Relaxed structures: I4/mcm SrS2(001) on P42/mnm GeO2(100)

2 cells of SrS2(001) on 6 of GeO2(100), with [110] along [001]; the film is strained by +1.9% and −0.1% in the plane and −0.4% along its normal. The learned potential PET-MAD placed the film on the substrate, for up to three pairs of terminations. DFT then relaxed up to 6 Å on each side of the interface, with the rest of the substrate held and the rest of the film rigid, and the same atoms of each slab alone.

The interface (48 Ge, 96 O, 40 S and 20 Sr atoms), relaxed in r2SCAN+rVV10:
204
Lattice="8.6258 0 0 0 8.7991 0 0 0 50.4" pbc="T T F"
O 2.874 1.603 6.901
O 5.75 1.603 6.901
O 8.625 1.603 6.901
O 2.874 6.002 6.901
O 5.75 6.002 6.901
O 8.625 6.002 6.901
Ge 1.437 2.125 7.874
Ge 4.312 2.125 7.874
Ge 7.187 2.125 7.874
Ge 1.437 6.524 7.874
Ge 4.312 6.524 7.874
Ge 7.187 6.524 7.874
O 0 3.203 8.644
O 2.876 3.203 8.644
O 5.751 3.203 8.644
O 0 7.603 8.644
O 2.876 7.603 8.644
O 5.751 7.603 8.644
O 1.438 0.923 9.258
O 4.313 0.923 9.258
O 7.188 0.923 9.258
O 1.438 5.323 9.258
O 4.313 5.323 9.258
O 7.188 5.323 9.258
Ge 0 0.002 10.072
Ge 2.875 0.002 10.072
Ge 5.751 0.002 10.072
Ge 0 4.402 10.072
Ge 2.875 4.402 10.072
Ge 5.751 4.402 10.072
O 1.438 3.545 10.917
O 4.313 3.545 10.917
O 7.189 3.545 10.917
O 1.438 7.944 10.917
O 4.313 7.944 10.917
O 7.189 7.944 10.917
O 0 1.345 11.424
O 2.875 1.345 11.424
O 5.751 1.345 11.424
O 0 5.744 11.424
O 2.875 5.744 11.424
O 5.751 5.744 11.424
Ge 1.438 2.2 12.275
Ge 4.313 2.2 12.275
Ge 7.188 2.2 12.275
Ge 1.438 6.599 12.275
Ge 4.313 6.599 12.275
Ge 7.188 6.599 12.275
O 0 3.055 13.131
O 2.875 3.055 13.131
O 5.751 3.055 13.131
O 0 7.455 13.131
O 2.875 7.455 13.131
O 5.751 7.455 13.131
O 1.438 0.856 13.619
O 4.313 0.856 13.619
O 7.188 0.856 13.619
O 1.438 5.255 13.619
O 4.313 5.255 13.619
O 7.188 5.255 13.619
Ge 0 0 14.475
Ge 2.875 0 14.475
Ge 5.751 0 14.475
Ge 0 4.4 14.475
Ge 2.875 4.4 14.475
Ge 5.751 4.4 14.475
O 1.438 3.544 15.331
O 4.313 3.544 15.331
O 7.188 3.544 15.331
O 1.438 7.943 15.331
O 4.313 7.943 15.331
O 7.188 7.943 15.331
O 0 1.344 15.819
O 2.875 1.344 15.819
O 5.751 1.344 15.819
O 0 5.744 15.819
O 2.875 5.744 15.819
O 5.751 5.744 15.819
Ge 1.438 2.2 16.675
Ge 4.313 2.2 16.675
Ge 7.188 2.2 16.675
Ge 1.438 6.599 16.675
Ge 4.313 6.599 16.675
Ge 7.188 6.599 16.675
O 0 3.055 17.53
O 2.875 3.055 17.53
O 5.751 3.055 17.53
O 0 7.455 17.53
O 2.875 7.455 17.53
O 5.751 7.455 17.53
O 1.438 0.856 18.019
O 4.313 0.856 18.019
O 7.188 0.856 18.019
O 1.438 5.255 18.019
O 4.313 5.255 18.019
O 7.188 5.255 18.019
Ge 0 0 18.874
Ge 2.875 0 18.874
Ge 5.751 0 18.874
Ge 0 4.4 18.874
Ge 2.875 4.4 18.874
Ge 5.751 4.4 18.874
O 1.432 3.541 19.725
O 7.192 3.545 19.724
O 4.31 3.554 19.735
O 1.441 7.949 19.733
O 4.32 7.939 19.722
O 7.185 7.942 19.725
O 5.75 1.347 20.217
O 8.614 1.343 20.216
O 2.88 1.359 20.2
O 0.006 5.747 20.218
O 5.763 5.739 20.22
O 2.868 5.753 20.205
Ge 1.441 2.169 21.06
Ge 4.307 2.226 21.088
Ge 7.173 2.189 21.066
Ge 1.445 6.627 21.094
Ge 4.308 6.57 21.058
Ge 7.207 6.584 21.068
O 0.002 3.047 21.916
O 2.824 3.075 21.922
O 5.777 3.094 21.912
O 5.754 7.441 21.913
O 2.928 7.477 21.929
O 8.601 7.495 21.916
O 1.428 0.86 22.407
O 4.32 0.922 22.392
O 1.428 5.319 22.396
O 4.322 5.257 22.395
O 7.179 0.953 22.502
O 7.194 5.347 22.505
Ge 8.604 4.335 23.178
Ge 5.772 8.738 23.166
Ge 5.699 4.332 23.34
Ge 2.866 4.383 23.295
Ge 0.048 8.733 23.349
Ge 2.889 8.783 23.303
O 4.26 3.422 24.067
O 1.486 7.828 24.081
O 7.214 3.706 24.237
O 7.157 8.11 24.237
O 1.319 3.983 24.325
O 4.445 8.39 24.325
S 2.435 1.548 25.083
S 3.317 5.97 25.065
S 0.397 1.276 25.385
S 5.342 5.668 25.37
Sr 7.202 3.535 26.663
Sr 2.924 3.753 26.711
Sr 6.932 7.964 26.652
Sr 2.553 8.107 26.716
S 4.853 0.381 28.527
S 4.951 2.503 28.543
S 0.633 4.778 28.525
S 0.541 6.899 28.549
S 8.099 1.442 28.723
S 1.585 1.479 28.711
S 6.025 5.841 28.738
S 3.912 5.888 28.718
Sr 2.746 3.657 30.516
Sr 7.061 3.656 30.539
Sr 2.748 8.056 30.539
Sr 7.059 8.056 30.516
S 0.569 0.399 32.427
S 5.962 1.434 32.428
S 3.845 1.478 32.429
S 0.615 2.518 32.431
S 4.882 4.798 32.427
S 1.649 5.834 32.428
S 8.158 5.878 32.429
S 4.928 6.917 32.431
Sr 2.748 3.656 34.34
Sr 7.059 3.657 34.318
Sr 2.746 8.056 34.318
Sr 7.061 8.056 34.34
S 4.882 0.399 36.229
S 1.649 1.434 36.229
S 8.158 1.478 36.231
S 4.928 2.518 36.232
S 0.569 4.798 36.229
S 5.962 5.834 36.229
S 3.845 5.878 36.231
S 0.615 6.917 36.232
Sr 2.746 3.657 38.119
Sr 7.061 3.656 38.142
Sr 2.748 8.056 38.142
Sr 7.059 8.056 38.119
S 0.583 0.403 39.986
S 0.6 2.516 39.99
S 4.896 4.803 39.986
S 4.913 6.915 39.99
S 3.848 1.467 40.093
S 5.958 1.452 40.093
S 1.645 5.852 40.093
S 8.161 5.867 40.093
Sr 2.746 3.659 41.944
Sr 7.057 3.662 41.928
Sr 2.744 8.062 41.928
Sr 7.059 8.058 41.944
S 1.637 1.45 43.528
S 8.173 1.474 43.519
S 5.95 5.85 43.528
S 3.86 5.874 43.519

The strained slab of I4/mcm SrS2(001) alone (40 S and 20 Sr atoms), relaxed in r2SCAN+rVV10:
60
Lattice="8.6258 0 0 0 8.7991 0 0 0 32" pbc="T T F"
S 8.519 0.691 6.829
S 1.376 2.185 6.822
S 5.685 5.089 6.818
S 4.203 6.584 6.816
Sr 7.49 3.173 8.265
Sr 3.179 4.107 8.269
Sr 6.711 7.568 8.264
Sr 2.404 8.503 8.269
S 4.864 0.383 10.082
S 5.035 2.504 10.084
S 0.706 4.784 10.081
S 0.552 6.905 10.083
S 8.213 1.431 10.5
S 1.689 1.462 10.496
S 5.992 5.813 10.494
S 3.89 5.878 10.491
Sr 2.787 3.646 12.177
Sr 7.103 3.646 12.2
Sr 2.79 8.046 12.2
Sr 7.1 8.046 12.177
S 0.61 0.388 14.088
S 6.003 1.424 14.088
S 3.886 1.468 14.09
S 0.656 2.507 14.092
S 4.923 4.788 14.088
S 1.69 5.824 14.088
S 8.199 5.867 14.09
S 4.969 6.907 14.092
Sr 2.79 3.646 16.002
Sr 7.1 3.646 15.979
Sr 2.787 8.046 15.979
Sr 7.103 8.046 16.002
S 4.923 0.388 17.89
S 1.69 1.424 17.89
S 8.199 1.468 17.892
S 4.969 2.507 17.893
S 0.61 4.788 17.89
S 6.003 5.824 17.89
S 3.886 5.867 17.892
S 0.656 6.907 17.893
Sr 2.787 3.646 19.78
Sr 7.103 3.646 19.803
Sr 2.79 8.046 19.803
Sr 7.1 8.046 19.78
S 0.624 0.393 21.647
S 4.937 4.793 21.647
S 0.641 2.505 21.651
S 4.954 6.905 21.651
S 5.999 1.442 21.754
S 3.889 1.457 21.754
S 1.686 5.841 21.754
S 8.202 5.856 21.754
Sr 2.787 3.648 23.605
Sr 7.098 3.652 23.589
Sr 7.1 8.048 23.605
Sr 2.785 8.052 23.589
S 1.678 1.44 25.189
S 8.214 1.464 25.18
S 5.991 5.839 25.189
S 3.901 5.864 25.18
